Relaxed surfaces of PtCo7 (Fm-3m)

Miller indices refer to the conventional cell with roughly a = 7.2 Å. A slab's termination, or an adsorbate's site, needn't be the most stable one. Unless it was free, the lattice is the bulk crystal's, which may come from another functional.

A (111) slab (21 Co and 3 Pt atoms, net moment 40.6 μB), relaxed in r2SCAN with the first 8 atoms held:
24
Lattice="5.0782 0 0 -2.5391 4.3978 0 0 0 24.5858" pbc="T T F"
Co 1.27 0.733 11.256
Co 3.809 0.733 11.256
Pt 0 2.932 11.256
Co 2.539 2.932 11.256
Co 0 0 13.329
Co 2.539 0 13.329
Co -1.27 2.199 13.329
Co 1.27 2.199 13.329
Pt 0 0 7.054
Co 2.539 0.011 7.24
Co 1.279 2.193 7.24
Co 3.799 2.193 7.24
Co 0 1.459 9.155
Co 2.539 1.466 9.189
Co -1.275 3.668 9.155
Co 1.275 3.668 9.155
Co 0 1.454 15.44
Pt 2.539 1.466 15.411
Co -1.28 3.671 15.44
Co 1.28 3.671 15.44
Co 1.242 0.717 17.419
Co 3.836 0.717 17.419
Co 0 2.932 17.397
Co 2.539 2.964 17.419

A (110) slab (35 Co and 5 Pt atoms, net moment 68.4 μB), relaxed in r2SCAN with the first 16 atoms held:
40
Lattice="5.0782 0 0 0 7.1816 0 0 0 25.6459" pbc="T T F"
Co 0 0 10.919
Co 2.539 0 10.919
Co 0 3.591 10.919
Pt 2.539 3.591 10.919
Co 1.27 1.795 12.188
Co 3.809 1.795 12.188
Co 1.27 5.386 12.188
Co 3.809 5.386 12.188
Pt 0 0 13.458
Co 2.539 0 13.458
Co 0 3.591 13.458
Co 2.539 3.591 13.458
Co 1.27 1.795 14.727
Co 3.809 1.795 14.727
Co 1.27 5.386 14.727
Co 3.809 5.386 14.727
Co 1.301 1.975 7.315
Co 3.777 1.975 7.315
Co 1.301 5.206 7.315
Co 3.777 5.206 7.315
Pt 0 0 8.175
Co 2.539 0 8.324
Co 2.539 3.591 8.424
Co 0 3.591 8.464
Co 1.266 1.734 9.665
Co 3.813 1.734 9.665
Co 1.266 5.448 9.665
Co 3.813 5.448 9.665
Co 0 0 16.015
Co 2.539 0 15.973
Co 0 3.591 15.965
Pt 2.539 3.591 15.973
Co 1.266 1.773 17.282
Co 3.813 1.773 17.282
Co 1.266 5.409 17.282
Co 3.813 5.409 17.282
Co 2.539 0 18.307
Co 0 3.591 18.287
Co 2.539 3.591 18.401
Pt 0 0 18.545

A (331) slab (49 Co and 7 Pt atoms, net moment 95.6 μB), relaxed in r2SCAN with the first 20 atoms held:
56
Lattice="5.0782 0 0 2.5391 11.0676 0 0 0 25.7531" pbc="T T F"
Co 1.27 2.621 11.229
Co 3.809 2.621 11.229
Co 2.539 8.155 11.229
Pt 5.078 8.155 11.229
Co 2.539 4.66 12.053
Co 5.078 4.66 12.053
Co 3.809 10.194 12.053
Co 6.348 10.194 12.053
Co 2.539 1.165 12.877
Pt 5.078 1.165 12.877
Co 3.809 6.699 12.877
Co 6.348 6.699 12.877
Co 1.27 3.204 13.7
Co 3.809 3.204 13.7
Co 2.539 8.738 13.7
Co 5.078 8.738 13.7
Pt 2.539 5.243 14.524
Co 5.078 5.243 14.524
Co 3.809 10.776 14.524
Co 6.348 10.776 14.524
Co 2.539 3.578 7.246
Co 5.078 3.588 7.373
Pt 2.539 11.059 7.924
Co 3.824 5.602 8.022
Co 6.332 5.602 8.022
Co 2.539 0.046 8.17
Co 1.262 2.015 8.739
Co 3.817 2.015 8.739
Co 5.078 7.545 8.783
Co 2.539 7.579 8.82
Pt 2.539 4.082 9.604
Co 5.078 4.114 9.608
Co 3.792 9.595 9.552
Co 6.365 9.595 9.552
Co 2.539 0.584 10.429
Co 5.078 0.567 10.379
Co 3.814 6.138 10.388
Co 6.343 6.138 10.388
Co 2.539 1.736 15.32
Co 3.807 7.319 15.314
Co 6.349 7.319 15.314
Co 5.078 1.742 15.365
Co 1.263 3.734 16.167
Co 3.816 3.734 16.167
Co 2.539 9.338 16.181
Pt 5.078 9.356 16.308
Co 1.265 0.364 16.877
Co 3.814 0.364 16.877
Co 5.078 5.792 16.94
Co 2.539 5.79 16.981
Co 3.778 7.65 17.635
Co 6.378 7.65 17.635
Co 2.539 2.352 17.674
Pt 5.078 2.319 17.886
Co 1.289 4.433 18.413
Co 3.789 4.433 18.413

A (211) slab (49 Co and 7 Pt atoms, net moment 96.5 μB), relaxed in r2SCAN with the first 20 atoms held:
56
Lattice="5.0782 0 0 0 12.439 0 0 0 24.4816" pbc="T T F"
Pt 0 4.146 10.775
Co 2.539 4.146 10.775
Co 0 10.366 10.775
Co 2.539 10.366 10.775
Co 1.27 2.073 11.508
Co 3.809 2.073 11.508
Co 1.27 8.293 11.508
Co 3.809 8.293 11.508
Co 0 0 12.241
Pt 2.539 0 12.241
Co 0 6.219 12.241
Co 2.539 6.219 12.241
Co 1.27 4.146 12.974
Co 3.809 4.146 12.974
Co 1.27 10.366 12.974
Co 3.809 10.366 12.974
Co 0 2.073 13.707
Co 2.539 2.073 13.707
Pt 0 8.293 13.707
Co 2.539 8.293 13.707
Co 1.327 2.087 7.308
Co 3.751 2.087 7.308
Pt 0 12.42 7.795
Co 2.539 0.019 7.984
Co 2.539 6.011 8.043
Co 0 6.117 8.134
Co 1.308 4.072 8.567
Co 3.77 4.072 8.567
Co 1.254 10.399 8.709
Co 3.824 10.399 8.709
Pt 2.539 8.287 9.174
Co 0 2.041 9.309
Co 0 8.307 9.34
Co 2.539 2.033 9.372
Co 1.252 12.411 10.034
Co 3.827 12.411 10.034
Co 1.298 6.245 10.101
Co 3.78 6.245 10.101
Co 1.289 6.234 14.427
Co 3.789 6.234 14.427
Co 1.243 12.425 14.435
Co 3.835 12.425 14.435
Co 2.539 10.384 15.145
Co 0 4.132 15.163
Pt 2.539 4.12 15.177
Co 0 10.379 15.205
Co 1.313 8.312 15.841
Co 3.765 8.312 15.841
Co 1.24 2.069 15.918
Co 3.838 2.069 15.918
Co 2.539 0.039 16.449
Co 0 6.279 16.5
Co 2.539 6.307 16.516
Pt 0 12.436 16.646
Co 1.217 4.352 17.245
Co 3.861 4.352 17.245
